Relaxed structures from a DFT study of SiH adsorbed on Si-terminated tetragonal MoSi2(112)

They can include metastable forms and reference structures, such as a clean host or a free molecule. Learned potentials proposed many of the starting structures, and made any amorphous part.

A slab (HMo24Si61), relaxed in rev-vdW-DF2 with the first 48 atoms held:
86
Lattice="12.8556 0 0 -3.222 9.6417 0 0 0 25" pbc="T T F"
Si 3.178 3.18 6
Si 9.606 3.18 6
Si -0.039 6.394 6
Si 6.389 6.394 6
Si 3.172 9.608 6
Si 9.6 9.608 6
Si 5.609 2.397 6.673
Si 12.036 2.397 6.673
Si 2.392 5.611 6.673
Si 8.82 5.611 6.673
Si -0.825 8.825 6.673
Si 5.603 8.825 6.673
Mo 1.581 1.583 7.321
Mo 8.009 1.583 7.321
Mo 4.793 4.797 7.321
Mo 11.22 4.797 7.321
Mo 1.576 8.011 7.321
Mo 8.004 8.011 7.321
Si 3.982 0.769 7.968
Si 10.41 0.769 7.968
Si 0.765 3.983 7.968
Si 7.193 3.983 7.968
Si 3.977 7.197 7.968
Si 10.404 7.197 7.968
Si 3.196 3.199 8.641
Si 9.624 3.199 8.641
Si -0.02 6.413 8.641
Si 6.407 6.413 8.641
Si 3.191 9.627 8.641
Si 9.619 9.627 8.641
Mo 5.597 2.385 9.289
Mo 12.024 2.385 9.289
Mo 2.38 5.599 9.289
Mo 8.808 5.599 9.289
Mo -0.836 8.813 9.289
Mo 5.591 8.813 9.289
Si 1.57 1.571 9.937
Si 7.997 1.571 9.937
Si 4.781 4.785 9.937
Si 11.209 4.785 9.937
Si 1.564 7.999 9.937
Si 7.992 7.999 9.937
Si 4 0.787 10.609
Si 10.428 0.787 10.609
Si 0.784 4.001 10.609
Si 7.212 4.001 10.609
Si 3.995 7.215 10.609
Si 10.423 7.215 10.609
Mo 3.189 3.199 11.282
Mo 9.62 3.184 11.29
Mo -0.032 6.405 11.27
Mo 6.397 6.402 11.268
Mo 3.196 9.621 11.283
Mo 9.604 9.619 11.27
Si 5.604 2.385 11.908
Si 12.03 2.404 11.866
Si 2.402 5.609 11.859
Si 8.803 5.621 11.864
Si -0.828 8.831 11.855
Si 5.605 8.809 11.875
Si 8.052 1.55 12.504
Si 1.566 1.559 12.706
Si 4.792 4.808 12.7
Si 11.246 4.811 12.686
Si 1.555 8 12.7
Si 8.007 7.987 12.724
Mo 4.009 0.798 13.158
Mo 10.451 0.807 13.175
Mo 0.796 4.039 13.18
Mo 7.253 3.99 13.163
Mo 4.026 7.242 13.186
Mo -2.406 7.259 13.174
Si 3.079 3.191 13.859
Si 9.659 3.161 13.896
Si 6.443 6.312 13.885
Si -0.053 6.417 13.874
Si 3.142 9.602 13.879
Si 9.619 9.589 13.873
Si 9.106 5.51 14.343
Si -0.583 2.304 14.362
Si 5.318 2.726 14.441
Si 2.321 5.84 14.35
Si 5.944 8.628 14.363
Si -0.721 8.869 14.358
Si 7.519 1.992 14.88
H 8.058 1.828 16.266

A slab (HMo24Si61), relaxed in rev-vdW-DF2 with the first 48 atoms held:
86
Lattice="12.8556 0 0 -3.222 9.6417 0 0 0 25" pbc="T T F"
Si 3.178 3.18 6
Si 9.606 3.18 6
Si -0.039 6.394 6
Si 6.389 6.394 6
Si 3.172 9.608 6
Si 9.6 9.608 6
Si 5.609 2.397 6.673
Si 12.036 2.397 6.673
Si 2.392 5.611 6.673
Si 8.82 5.611 6.673
Si -0.825 8.825 6.673
Si 5.603 8.825 6.673
Mo 1.581 1.583 7.321
Mo 8.009 1.583 7.321
Mo 4.793 4.797 7.321
Mo 11.22 4.797 7.321
Mo 1.576 8.011 7.321
Mo 8.004 8.011 7.321
Si 3.982 0.769 7.968
Si 10.41 0.769 7.968
Si 0.765 3.983 7.968
Si 7.193 3.983 7.968
Si 3.977 7.197 7.968
Si 10.404 7.197 7.968
Si 3.196 3.199 8.641
Si 9.624 3.199 8.641
Si -0.02 6.413 8.641
Si 6.407 6.413 8.641
Si 3.191 9.627 8.641
Si 9.619 9.627 8.641
Mo 5.597 2.385 9.289
Mo 12.024 2.385 9.289
Mo 2.38 5.599 9.289
Mo 8.808 5.599 9.289
Mo -0.836 8.813 9.289
Mo 5.591 8.813 9.289
Si 1.57 1.571 9.937
Si 7.997 1.571 9.937
Si 4.781 4.785 9.937
Si 11.209 4.785 9.937
Si 1.564 7.999 9.937
Si 7.992 7.999 9.937
Si 4 0.787 10.609
Si 10.428 0.787 10.609
Si 0.784 4.001 10.609
Si 7.212 4.001 10.609
Si 3.995 7.215 10.609
Si 10.423 7.215 10.609
Mo 3.183 3.195 11.271
Mo 9.623 3.19 11.273
Mo -0.028 6.403 11.255
Mo 6.414 6.396 11.333
Mo 3.175 9.623 11.253
Mo 9.606 9.616 11.268
Si 5.611 2.387 11.833
Si -0.824 8.834 11.843
Si 12.032 2.392 11.853
Si 2.392 5.609 11.854
Si 5.613 8.827 11.858
Si 8.811 5.611 11.965
Si -1.596 4.804 12.604
Si 1.575 1.572 12.718
Si 7.986 1.588 12.698
Si 4.774 4.822 12.72
Si 1.547 8.011 12.714
Si 8.03 8.018 12.725
Mo 4.009 0.809 13.178
Mo 10.452 0.811 13.171
Mo 0.795 4.031 13.181
Mo 7.232 3.975 13.196
Mo -2.382 7.235 13.161
Mo 3.976 7.257 13.15
Si 6.339 0.007 13.845
Si 9.613 3.139 13.862
Si 3.133 3.239 13.867
Si -0.059 6.402 13.855
Si 6.258 6.586 13.909
Si 9.617 9.579 13.87
Si -0.634 2.316 14.335
Si 5.466 2.624 14.283
Si -0.775 8.869 14.323
Si 5.423 9.14 14.348
Si 2.31 5.833 14.351
Si 9.34 5.421 14.535
Si 7.24 5.192 15.426
H 6.658 5.071 16.798
